Relaxed structures from a DFT study of rutile TiO2 with 1 Si for Ti in 8 formula units; (101) film clamped to the lattice of SnO2

They can include metastable forms, forms that only their symmetry keeps from distorting, and reference structures, such as a clean host or a free molecule. Many lattices were held, and may come from another functional. Learned potentials proposed many of the starting structures, and made any amorphous part.

A crystal, started in the rutile structure (16 O, 1 Si and 7 Ti atoms), loosely relaxed in PBEsol while clamped as a (101) film:
24
Lattice="4.7344 4.6905 -0.2907 4.7067 -4.8474 -0.2987 -4.6292 0.2577 -5.5306" pbc="T T T"
O 3.309 -1.283 -5.95
O 1.483 -3.11 -5.91
Ti -0.11 0.299 -5.779
O 1.328 1.468 -5.655
Ti -4.504 0.293 -5.488
Ti 2.372 -2.076 -4.631
O 3.879 1.077 -4.57
Ti 2.481 2.346 -4.63
O 0.865 -0.869 -4.388
O -0.991 0.978 -4.316
O 1.004 4.115 -4.348
O 3.377 -1.472 -3.092
Ti 4.945 0.215 -3.124
O 3.249 3.33 -3.059
O 1.426 1.499 -2.999
Ti 0.069 0.037 -2.901
O 1.548 -3.107 -2.722
Si 2.861 -2.473 -1.874
O 5.64 -0.941 -1.801
O 3.81 -3.812 -1.73
O 3.79 0.91 -1.72
Ti 2.275 2.532 -1.717
O 0.782 -0.796 -1.442
O 3.093 -1.685 -0.418

A crystal, started in the rutile structure (16 O, 1 Si and 7 Ti atoms), relaxed in PBEsol while clamped as a (101) film:
24
Lattice="4.7988 4.7607 -0.3285 4.7711 -4.7772 -0.3365 -4.8225 0.047 -5.4172" pbc="T T T"
O 3.248 -1.446 -5.952
O 3.843 0.944 -4.617
Ti 2.365 -2.149 -4.495
Ti 2.347 2.169 -4.509
O 0.872 -0.919 -4.43
O -0.962 0.896 -4.321
O 0.91 3.924 -4.329
Ti 5.035 0.125 -3.21
O 3.292 3.283 -3.125
O 1.466 1.464 -3.042
O 1.434 -3.212 -2.855
O 3.108 -1.545 -2.929
Ti -0.199 0.007 -2.89
O 3.902 -3.938 -1.765
O 5.658 -0.915 -1.817
O 3.839 0.94 -1.74
Si 2.126 -2.155 -1.61
Ti 2.535 2.305 -1.646
O 0.935 -0.93 -1.512
O 6.34 1.6 -0.633
O 3.227 -1.501 -0.378
Ti 4.572 -0.233 -0.377
O 1.482 1.458 -0.112
Ti 0.146 0.145 -0.016

A crystal, started in the rutile structure (16 O, 1 Si and 7 Ti atoms), relaxed in r2SCAN+rVV10 while clamped as a (101) film:
24
Lattice="4.7608 4.7346 -0.3083 4.7432 -4.7596 -0.315 -4.7665 0.0505 -5.4601" pbc="T T T"
O 3.267 -1.438 -5.959
O 3.828 0.938 -4.614
Ti 2.405 -2.175 -4.494
Ti 2.31 2.193 -4.518
O 0.892 -0.916 -4.444
O -0.948 0.906 -4.337
O 0.924 3.89 -4.342
Ti 4.992 0.116 -3.199
O 3.282 3.265 -3.123
O 1.453 1.452 -3.05
O 1.441 -3.199 -2.85
O 3.114 -1.534 -2.924
Ti -0.168 0.008 -2.902
O 3.88 -3.921 -1.757
O 5.639 -0.925 -1.804
O 3.815 0.93 -1.729
Si 2.121 -2.144 -1.607
Ti 2.505 2.299 -1.636
O 0.94 -0.93 -1.516
O 6.283 1.582 -0.61
O 3.214 -1.502 -0.374
Ti 4.568 -0.232 -0.357
Ti 4.849 -4.618 -0.325
O 1.464 1.451 -0.106

A crystal, started in the rutile structure (16 O, 1 Si and 7 Ti atoms), relaxed in LDA while clamped as a (101) film:
24
Lattice="4.7237 4.7123 -0.3288 4.7155 -4.7367 -0.3328 -4.7126 0.0421 -5.3874" pbc="T T T"
O 3.272 -1.432 -5.921
O 3.812 0.923 -4.594
Ti 2.404 -2.164 -4.47
Ti 2.317 2.172 -4.481
O 0.91 -0.912 -4.396
O -0.924 0.9 -4.304
O 0.929 3.863 -4.306
Ti 4.962 0.106 -3.192
O 3.265 3.248 -3.111
O 1.445 1.443 -3.025
O 3.118 -1.528 -2.911
Ti -0.161 0 -2.873
O 1.443 -3.189 -2.847
O 3.848 -3.897 -1.76
O 5.612 -0.923 -1.805
O 3.793 0.925 -1.74
Si 2.129 -2.15 -1.602
Ti 2.481 2.284 -1.63
O 0.94 -0.923 -1.505
O 6.23 1.568 -0.632
O 3.2 -1.495 -0.366
Ti 4.541 -0.217 -0.372
Ti 4.821 -4.607 -0.343
O 1.454 1.447 -0.115
